Relaxed structures from a DFT study of P on N's site at the threading mixed (a+c) dislocation in GaN (P63mc)

They can include metastable forms and reference structures, such as a clean host or a free molecule. Learned potentials proposed many of the starting structures, and made any amorphous part.

The defect in the dipole's cell (Ga336N335P, charge -1, net moment 1 μB), relaxed in r2SCAN:
672
Lattice="19.2073 -19.3712 2.4399 18.9034 19.3712 -3.2153 0 0 10.3674" pbc="T T T"
N 13.753 12.052 -2.004
N 21.726 9.215 -1.765
N 16.99 11.983 -1.791
N 23.357 11.997 -1.777
N 20.197 11.981 -1.718
N 15.512 14.828 -1.668
N 18.764 14.762 -1.592
N 21.949 14.762 -1.601
Ga 28.047 7.453 -1.532
Ga 13.7 10.152 -1.465
Ga 26.461 10.166 -1.377
N 20.644 17.536 -1.391
N 17.461 17.564 -1.384
Ga 15.31 7.283 -1.341
Ga 26.616 4.723 -1.171
Ga 24.918 7.429 -1.218
Ga 16.917 10.109 -1.218
Ga 23.313 10.16 -1.172
Ga 15.376 12.934 -1.196
Ga 24.955 12.918 -1.173
Ga 18.559 7.344 -1.121
Ga 21.764 7.389 -1.087
Ga 20.133 10.13 -1.119
Ga 18.603 12.893 -1.066
Ga 21.797 12.907 -1.058
Ga 23.503 4.654 -0.972
Ga 28.586 2.087 -0.867
Ga 20.332 4.612 -0.926
Ga 17.181 15.689 -0.918
Ga 20.387 15.671 -0.891
Ga 25.432 1.929 -0.771
Ga 22.282 1.87 -0.677
Ga 19.089 18.446 -0.671
Ga 35.341 0.96 -0.611
Ga 32.201 1.237 -0.646
Ga 19.127 1.825 -0.645
N 32.575 4.786 -0.403
N 7.089 4.646 -0.261
Ga 12.848 0.539 -0.124
Ga 34.168 3.773 -0.131
N 10.364 4.578 -0.087
Ga 9.886 0.844 0.044
N 8.873 7.405 -0.036
Ga 29.393 -3.537 0.142
Ga 3.578 0.921 0.075
Ga 6.74 0.916 0.058
N 29.552 4.818 0.222
N 10.542 10.229 0.158
N 31.332 -4.378 0.323
Ga 16.782 -3.799 0.301
Ga 5.452 3.7 0.281
N 12.13 7.32 0.266
Ga 8.662 3.669 0.352
N 13.741 4.397 0.44
N 27.984 7.483 0.408
Ga 7.219 6.478 0.472
N 13.754 10.15 0.5
Ga 11.934 3.577 0.581
N 15.343 7.267 0.629
N 26.415 10.191 0.566
N 12.205 -4.77 0.721
Ga 31.187 4.095 0.674
Ga 10.435 6.419 0.672
N 24.892 7.429 0.727
N 16.941 10.109 0.746
Ga 15.399 -6.588 0.822
N 26.583 4.712 0.769
N 18.574 7.325 0.84
N 20.131 10.133 0.837
N 23.289 10.172 0.778
N 15.423 12.952 0.767
N 24.911 12.951 0.775
N 10.651 -7.434 0.877
Ga 31.314 -6.267 0.899
N 17.122 4.498 0.93
Ga 29.611 6.616 0.856
N 21.76 7.381 0.866
Ga 12.097 9.209 0.929
N 18.607 12.912 0.893
N 21.774 12.93 0.894
N 20.351 4.583 1.033
N 23.501 4.642 0.978
Ga 28.027 9.28 1.047
N 17.204 15.726 1.035
N 33.465 -1.69 1.061
N 28.624 2.039 1.081
Ga 13.683 6.288 1.058
N 20.366 15.707 1.062
N 7.563 -7.383 1.237
Ga 13.847 -4.057 1.179
N 25.432 1.927 1.183
Ga 15.302 9.156 1.246
Ga 13.738 12.03 1.185
Ga 12.283 -6.582 1.327
N 9.234 -4.664 1.27
N 30.274 -0.48 1.301
N 35.36 1.012 1.348
N 32.24 1.337 1.294
N 15.994 1.644 1.344
N 19.146 1.783 1.313
N 22.297 1.846 1.278
Ga 28.191 3.864 1.349
Ga 26.505 6.547 1.285
Ga 24.889 9.255 1.336
N 19.062 18.492 1.283
Ga 33.094 -3.578 1.397
N 27.193 -0.719 1.418
Ga 16.963 6.39 1.423
Ga 18.53 9.19 1.439
Ga 16.973 11.966 1.43
Ga 10.701 -9.239 1.487
N 6.177 -4.605 1.511
N 24.163 -0.9 1.545
Ga 20.195 6.449 1.55
Ga 23.371 6.491 1.502
Ga 21.731 9.226 1.466
Ga 20.186 11.972 1.509
Ga 23.36 11.993 1.457
Ga 15.546 14.789 1.53
N 11.202 -1.983 1.565
N 21.036 -0.957 1.617
Ga 15.576 3.52 1.576
Ga 25.115 3.768 1.631
Ga 18.757 14.741 1.628
Ga 21.936 14.747 1.628
N 8.065 -1.847 1.696
N 14.751 -1.365 1.695
N 17.877 -1.052 1.701
Ga 18.798 3.653 1.731
Ga 21.984 3.706 1.738
Ga 9.175 -6.503 1.779
N 26.012 -3.642 1.831
N 4.908 -1.829 1.784
Ga 35.129 -0.874 1.792
N 12.826 0.571 1.806
N 34.146 3.863 1.803
Ga 17.448 17.53 1.841
Ga 20.621 17.513 1.835
Ga 10.837 -3.821 1.85
N 22.941 -3.705 1.88
Ga 32.075 -0.595 1.863
Ga 27.082 1.122 1.887
Ga 30.352 1.495 1.948
N 19.831 -3.747 1.987
N 28.962 -3.328 1.955
N 3.603 0.944 2.03
N 6.763 0.943 2.012
N 9.898 0.885 1.995
Ga 20.78 0.916 2.04
Ga 23.931 0.969 1.975
N 23.076 -14.725 2.137
N 24.797 -6.461 2.135
Ga 7.779 -3.706 2.145
Ga 28.844 -1.443 2.076
Ga 17.651 0.835 2.087
Ga 33.85 2.005 2.116
N 19.905 -14.725 2.199
N 23.267 -9.233 2.249
N 21.609 -6.492 2.161
N 16.753 -3.881 2.237
Ga 14.648 0.58 2.245
N 5.477 3.723 2.238
N 21.633 -11.985 2.271
N 24.833 -11.97 2.262
N 20.092 -9.253 2.347
N 26.488 -9.204 2.324
N 28.038 -6.413 2.275
Ga 4.65 -3.689 2.279
Ga 22.663 -1.833 2.32
Ga 25.797 -1.759 2.251
N 8.691 3.702 2.314
N 16.788 -14.663 2.381
N 18.478 -11.974 2.427
N 18.467 -6.541 2.354
Ga 19.524 -1.881 2.408
Ga 12.875 -1.397 2.404
Ga 9.709 -1 2.394
N 7.241 6.495 2.432
Ga 27.61 -4.528 2.545
Ga 16.377 -2.035 2.519
Ga 3.357 -0.922 2.518
Ga 6.529 -0.927 2.47
N 11.962 3.598 2.536
N 31.066 3.788 2.485
Ga 19.616 -18.455 2.552
N 16.94 -9.259 2.607
Ga 24.545 -4.583 2.605
N 10.469 6.432 2.639
Ga 21.482 -15.686 2.738
N 15.342 -11.937 2.739
Ga 21.439 -4.626 2.652
Ga 11.562 1.703 2.725
Ga 8.388 1.822 2.742
Ga 5.218 1.854 2.731
Ga 18.34 -15.684 2.845
Ga 23.229 -7.377 2.818
N 15.34 -6.56 2.76
Ga 18.366 -4.687 2.837
Ga 2.05 1.845 2.755
Ga 32.678 4.684 2.846
N 29.55 6.555 2.793
Ga 20.066 -12.924 2.942
Ga 23.228 -12.907 2.861
Ga 21.698 -10.157 2.931
Ga 24.878 -10.124 2.913
Ga 20.082 -7.416 2.932
Ga 26.44 -7.33 2.886
N 31.428 -6.281 2.884
N 12.134 9.19 2.902
N 13.793 -9.239 2.999
N 13.725 -3.776 2.997
Ga 7.106 4.621 2.96
N 13.743 6.289 3.036
N 27.979 9.252 2.987
Ga 18.554 -10.169 3.109
Ga 28.099 -10.094 3.063
Ga 10.364 4.536 3.124
Ga 16.942 -12.893 3.171
N 12.212 -11.89 3.18
Ga 16.967 -7.444 3.222
Ga 29.74 -7.226 3.211
N 26.451 6.503 3.228
Ga 8.859 7.393 3.179
N 15.355 9.127 3.216
N 13.83 11.96 3.157
N 12.22 -6.525 3.267
Ga 15.311 -4.723 3.319
N 28.095 3.769 3.287
N 24.864 9.239 3.282
Ga 15.418 -10.146 3.436
N 10.645 -9.202 3.428
N 33.221 -3.547 3.368
N 16.997 6.363 3.389
N 18.555 9.179 3.399
N 21.73 9.214 3.419
Ga 10.505 10.217 3.358
N 17.018 11.965 3.394
N 23.362 11.995 3.406
N 15.538 3.517 3.523
Ga 29.699 4.757 3.471
N 20.191 6.423 3.506
N 23.342 6.458 3.452
Ga 12.086 7.297 3.473
N 20.21 11.975 3.465
N 15.665 14.808 3.497
Ga 13.837 -12.803 3.577
N 25.057 3.709 3.577
N 18.815 14.755 3.587
N 21.967 14.76 3.58
Ga 13.844 -7.446 3.661
N 9.115 -6.46 3.722
N 35.122 -0.824 3.745
N 18.766 3.617 3.691
N 21.94 3.662 3.692
Ga 13.77 4.415 3.672
Ga 28.048 7.455 3.652
Ga 13.733 10.103 3.716
N 10.741 -3.737 3.785
N 32.092 -0.58 3.799
N 27.043 1.044 3.848
Ga 15.319 7.265 3.843
Ga 26.462 10.166 3.806
N 20.656 17.536 3.792
N 17.485 17.564 3.803
Ga 12.273 -10.106 3.855
Ga 31.542 -4.416 3.921
N 23.878 0.915 3.933
N 30.304 1.4 3.888
Ga 12.354 -4.726 3.968
Ga 29.419 -3.378 4.021
N 28.87 -1.498 4.01
N 17.606 0.79 4.037
N 20.731 0.864 3.994
Ga 26.617 4.728 4.012
Ga 24.919 7.43 3.966
Ga 16.929 10.096 3.966
Ga 23.316 10.16 4.012
Ga 15.412 12.922 3.974
Ga 24.958 12.918 4.01
Ga 10.718 -7.415 4.122
N 7.715 -3.655 4.09
N 33.858 2.087 4.065
Ga 17.088 4.545 4.145
Ga 18.563 7.339 4.063
Ga 21.765 7.388 4.098
Ga 20.138 10.126 4.064
Ga 18.62 12.889 4.115
Ga 21.804 12.906 4.125
N 4.604 -3.648 4.229
N 25.777 -1.819 4.211
N 14.61 0.549 4.177
Ga 23.502 4.658 4.215
N 22.624 -1.886 4.276
Ga 33.471 -1.752 4.28
N 12.822 -1.326 4.34
Ga 28.586 2.104 4.313
Ga 20.333 4.611 4.259
Ga 17.252 15.682 4.269
Ga 20.413 15.67 4.293
N 19.478 -1.938 4.363
N 6.475 -0.88 4.425
N 9.652 -0.948 4.353
Ga 25.425 1.945 4.421
N 19.639 -18.426 4.508
Ga 7.59 -7.384 4.478
Ga 9.265 -4.69 4.514
N 27.813 -4.495 4.525
N 16.376 -2.116 4.469
N 3.314 -0.88 4.472
Ga 32.212 1.26 4.541
Ga 19.128 1.824 4.539
Ga 22.281 1.872 4.508
Ga 19.103 18.449 4.513
N 21.409 -4.667 4.603
N 24.589 -4.609 4.563
Ga 30.298 -0.47 4.589
Ga 35.344 0.963 4.571
Ga 15.978 1.718 4.567
N 21.501 -15.663 4.692
Ga 6.172 -4.621 4.747
Ga 27.275 -0.738 4.707
N 11.501 1.785 4.683
N 2.007 1.887 4.708
N 5.177 1.893 4.686
N 8.351 1.869 4.698
N 18.347 -15.65 4.794
N 23.239 -12.89 4.815
N 23.215 -7.388 4.772
N 26.473 -7.318 4.847
N 18.294 -4.745 4.781
Ga 11.151 -2.072 4.799
Ga 21.031 -0.921 4.847
Ga 24.178 -0.876 4.778
N 32.574 4.782 4.784
N 20.06 -12.906 4.892
N 21.686 -10.154 4.882
N 24.89 -10.114 4.87
N 20.039 -7.435 4.878
Ga 8.035 -1.881 4.922
Ga 14.728 -1.283 4.934
Ga 17.867 -0.992 4.925
N 7.088 4.642 4.922
N 28.126 -10.1 5.029
Ga 4.882 -1.851 5.012
N 16.915 -12.866 5.112
N 18.52 -10.167 5.053
Ga 22.976 -3.671 5.119
Ga 26.188 -3.613 5.09
Ga 12.848 0.538 5.06
Ga 34.171 3.776 5.055
N 10.364 4.574 5.096
N 8.87 7.393 5.146
N 16.899 -7.474 5.164
N 29.78 -7.256 5.191
Ga 19.84 -3.709 5.223
Ga 9.886 0.843 5.228
Ga 6.74 0.915 5.242
Ga 18.094 -17.516 5.26
N 15.195 -4.814 5.255
Ga 3.578 0.921 5.258
N 10.541 10.189 5.333
Ga 19.956 -14.761 5.433
Ga 23.111 -14.75 5.366
N 15.363 -10.161 5.377
Ga 21.62 -6.462 5.391
Ga 24.807 -6.421 5.351
N 29.553 4.811 5.41
N 12.133 7.308 5.449
N 13.772 -12.839 5.517
Ga 21.665 -11.992 5.504
Ga 24.846 -11.969 5.486
Ga 23.28 -9.212 5.48
Ga 26.49 -9.168 5.543
Ga 28.075 -6.288 5.494
Ga 16.784 -3.798 5.485
Ga 5.451 3.698 5.464
Ga 8.662 3.667 5.535
Ga 16.86 -14.715 5.621
Ga 20.122 -9.241 5.584
N 13.769 -7.48 5.601
Ga 18.494 -6.512 5.594
N 13.744 4.391 5.625
N 27.984 7.479 5.592
Ga 18.53 -11.992 5.666
Ga 7.216 6.472 5.654
N 13.766 10.119 5.69
N 12.211 -10.132 5.794
Ga 16.989 -9.27 5.849
N 31.908 -4.62 5.808
Ga 11.935 3.574 5.764
N 15.349 7.255 5.815
N 26.416 10.189 5.75
N 12.207 -4.77 5.905
Ga 31.186 4.08 5.858
Ga 10.435 6.413 5.856
N 24.894 7.426 5.911
N 16.944 10.101 5.931
N 15.422 12.938 5.946
Ga 15.408 -11.975 5.982
Ga 15.401 -6.588 6.005
N 26.586 4.703 5.954
Ga 29.611 6.61 6.039
N 18.577 7.321 6.025
N 20.134 10.13 6.021
N 23.291 10.17 5.962
N 24.911 12.95 5.958
N 10.652 -7.434 6.061
N 17.127 4.494 6.115
N 21.765 7.376 6.051
Ga 12.099 9.193 6.112
N 18.609 12.909 6.075
N 21.775 12.929 6.078
Ga 13.851 -9.27 6.243
Ga 31.436 -6.423 6.151
N 33.509 -1.696 6.243
N 20.356 4.579 6.218
N 23.512 4.63 6.165
Ga 13.685 6.281 6.242
Ga 28.027 9.278 6.231
N 17.211 15.717 6.232
N 20.37 15.706 6.248
N 28.634 2.03 6.263
Ga 12.281 -11.931 6.423
N 7.565 -7.383 6.42
Ga 13.848 -4.057 6.362
N 25.467 1.89 6.378
Ga 15.309 9.142 6.435
Ga 13.759 11.984 6.397
Ga 12.284 -6.582 6.511
N 9.237 -4.664 6.454
N 30.296 -0.446 6.507
N 35.373 1.017 6.531
N 32.259 1.341 6.479
N 15.998 1.642 6.528
N 19.153 1.78 6.498
N 22.312 1.837 6.465
Ga 28.188 3.849 6.537
Ga 26.506 6.54 6.469
Ga 24.89 9.252 6.52
N 19.064 18.491 6.468
Ga 33.319 -3.6 6.63
Ga 16.966 6.385 6.609
Ga 18.534 9.187 6.623
Ga 16.976 11.961 6.609
Ga 23.361 11.992 6.641
Ga 10.702 -9.238 6.671
N 6.183 -4.605 6.694
N 11.204 -1.983 6.749
N 24.214 -0.922 6.733
N 27.335 -0.832 6.657
Ga 20.199 6.445 6.734
Ga 23.376 6.483 6.686
Ga 21.733 9.223 6.65
Ga 20.188 11.97 6.693
Ga 15.559 14.77 6.735
N 21.058 -0.962 6.803
Ga 15.577 3.517 6.76
Ga 25.128 3.744 6.817
Ga 18.763 14.737 6.817
Ga 21.938 14.746 6.813
N 8.068 -1.846 6.879
N 14.756 -1.365 6.879
N 17.887 -1.054 6.886
Ga 18.802 3.649 6.916
Ga 21.991 3.699 6.922
Ga 9.177 -6.502 6.963
Ga 10.839 -3.821 7.034
N 4.913 -1.829 6.967
Ga 35.154 -0.868 6.973
Ga 32.105 -0.606 7.033
N 12.828 0.571 6.989
N 34.149 3.864 6.989
Ga 17.451 17.529 7.025
Ga 20.622 17.513 7.02
P 29.955 -3.759 7.114
N 23.003 -3.71 7.072
N 26.219 -3.693 7.063
Ga 27.137 1.056 7.072
Ga 30.363 1.488 7.136
N 18.056 -17.462 7.214
N 19.855 -3.749 7.173
N 3.606 0.944 7.214
N 6.766 0.943 7.196
N 9.9 0.885 7.179
Ga 20.791 0.911 7.225
Ga 23.952 0.952 7.161
N 23.075 -14.727 7.32
N 21.615 -6.491 7.343
N 24.807 -6.474 7.309
Ga 7.783 -3.705 7.329
Ga 29.035 -1.618 7.314
Ga 17.656 0.833 7.271
Ga 33.86 2.005 7.304
N 19.905 -14.725 7.383
N 24.83 -11.976 7.444
N 23.268 -9.232 7.434
N 16.762 -3.881 7.421
Ga 25.861 -1.803 7.439
Ga 14.65 0.58 7.428
N 5.477 3.722 7.422
N 21.633 -11.984 7.454
N 20.093 -9.251 7.531
N 26.486 -9.224 7.503
N 18.47 -6.54 7.537
N 28.046 -6.471 7.476
Ga 4.66 -3.689 7.463
Ga 22.695 -1.838 7.505
N 8.692 3.702 7.498
N 16.789 -14.661 7.564
N 18.479 -11.972 7.61
Ga 19.538 -1.883 7.591
Ga 12.877 -1.397 7.588
Ga 9.711 -1 7.578
N 7.239 6.491 7.615
Ga 19.617 -18.455 7.735
Ga 16.383 -2.035 7.702
Ga 3.364 -0.921 7.702
Ga 6.532 -0.927 7.653
N 11.963 3.599 7.72
N 31.066 3.775 7.674
N 16.94 -9.258 7.791
Ga 21.474 -4.624 7.833
Ga 24.644 -4.592 7.769
N 10.469 6.433 7.823
Ga 21.481 -15.686 7.922
N 15.341 -11.937 7.924
N 15.342 -6.56 7.944
Ga 27.895 -4.571 7.895
Ga 11.564 1.703 7.909
Ga 2.053 1.845 7.939
Ga 8.39 1.822 7.926
Ga 5.22 1.854 7.915
Ga 18.341 -15.683 8.028
Ga 23.226 -12.91 8.043
Ga 23.233 -7.373 8
Ga 18.379 -4.686 8.019
Ga 32.677 4.682 8.029
N 29.549 6.551 7.976
Ga 20.066 -12.923 8.126
Ga 21.698 -10.156 8.114
Ga 24.874 -10.132 8.094
Ga 20.086 -7.412 8.114
Ga 26.433 -7.349 8.051
N 31.433 -6.429 8.104
Ga 7.106 4.619 8.144
N 12.127 9.197 8.086
Ga 28.093 -10.113 8.245
N 13.793 -9.239 8.183
N 13.728 -3.776 8.18
N 13.741 6.295 8.22
N 27.978 9.25 8.171
Ga 18.555 -10.167 8.293
Ga 10.365 4.537 8.309
Ga 16.942 -12.891 8.354
N 12.211 -11.891 8.363
Ga 16.969 -7.443 8.405
Ga 29.71 -7.294 8.397
N 26.451 6.498 8.412
Ga 8.857 7.389 8.363
N 15.33 9.159 8.405
N 12.221 -6.524 8.45
Ga 15.316 -4.722 8.501
N 28.094 3.755 8.476
N 24.862 9.238 8.466
Ga 15.418 -10.146 8.62
N 10.645 -9.203 8.612
N 33.274 -3.556 8.571
N 16.989 6.373 8.573
N 23.341 6.455 8.635
N 18.546 9.187 8.583
Ga 10.499 10.209 8.552
N 15.537 3.519 8.706
Ga 29.696 4.751 8.653
N 20.188 6.425 8.69
Ga 12.086 7.303 8.658
Ga 13.835 -12.806 8.761
Ga 13.845 -7.446 8.845
Ga 31.555 -4.504 8.758
N 25.06 3.697 8.761
N 9.116 -6.46 8.906
N 35.125 -0.826 8.929
N 18.764 3.619 8.874
N 21.939 3.659 8.875
Ga 13.77 4.42 8.855
Ga 12.273 -10.107 9.039
N 10.742 -3.737 8.969
N 32.099 -0.599 8.971
N 27.058 1.007 9.022
N 23.88 0.904 9.115
N 30.289 1.354 9.07
Ga 12.356 -4.726 9.151
N 17.605 0.79 9.22
N 20.731 0.863 9.177
Ga 10.718 -7.415 9.306
N 7.715 -3.655 9.274
N 28.922 -1.743 9.316
N 33.848 2.08 9.253
Ga 17.084 4.551 9.328
N 4.606 -3.648 9.413
N 25.774 -1.847 9.386
N 14.61 0.55 9.361
N 19.477 -1.94 9.545
N 22.624 -1.892 9.457
Ga 33.479 -1.761 9.465
N 12.822 -1.325 9.523
N 9.652 -0.948 9.537
N 6.475 -0.879 9.609
N 19.645 -18.424 9.691
Ga 7.59 -7.385 9.662
Ga 9.266 -4.69 9.698
N 24.579 -4.635 9.721
N 16.375 -2.116 9.652
N 3.315 -0.879 9.656
Ga 30.297 -0.53 9.746
N 21.405 -4.672 9.782
Ga 15.977 1.719 9.75
N 21.501 -15.663 9.875
Ga 6.173 -4.621 9.931
N 27.841 -4.579 9.857
Ga 27.297 -0.782 9.858
N 11.501 1.787 9.867
N 2.007 1.887 9.893
N 5.178 1.894 9.87
N 8.351 1.871 9.882
N 18.349 -15.649 9.977
N 23.236 -12.894 9.998
N 23.203 -7.395 9.956
N 26.427 -7.361 10.019
N 18.292 -4.747 9.963
Ga 11.151 -2.071 9.983
Ga 21.031 -0.924 10.029
Ga 24.18 -0.883 9.96
N 20.059 -12.907 10.075
N 21.68 -10.157 10.065
N 24.878 -10.129 10.053
N 20.034 -7.436 10.062
Ga 8.036 -1.88 10.106
Ga 14.728 -1.282 10.117
Ga 17.866 -0.993 10.108
N 18.517 -10.167 10.237
N 28.117 -10.108 10.214
Ga 4.882 -1.851 10.196
N 16.914 -12.866 10.296
N 16.897 -7.475 10.348
Ga 22.971 -3.679 10.293
Ga 26.142 -3.627 10.261
Ga 18.101 -17.513 10.445
N 29.731 -7.286 10.372
N 15.193 -4.815 10.438
Ga 19.838 -3.71 10.405
Ga 23.11 -14.752 10.55
Ga 24.788 -6.432 10.54
Ga 19.956 -14.761 10.617
N 15.361 -10.162 10.561
Ga 21.613 -6.464 10.576
N 13.77 -12.841 10.7
Ga 21.663 -11.994 10.687
Ga 24.841 -11.978 10.671
Ga 23.274 -9.218 10.662
Ga 26.472 -9.194 10.728
Ga 28.014 -6.407 10.686
Ga 16.862 -14.713 10.806
Ga 18.529 -11.992 10.85
Ga 20.119 -9.242 10.767
N 13.768 -7.48 10.784
Ga 18.491 -6.512 10.778
N 12.21 -10.134 10.978
Ga 16.987 -9.27 11.033
Ga 15.406 -11.976 11.165
Ga 13.85 -9.271 11.427
Ga 12.279 -11.933 11.606
N 18.054 -17.463 12.399
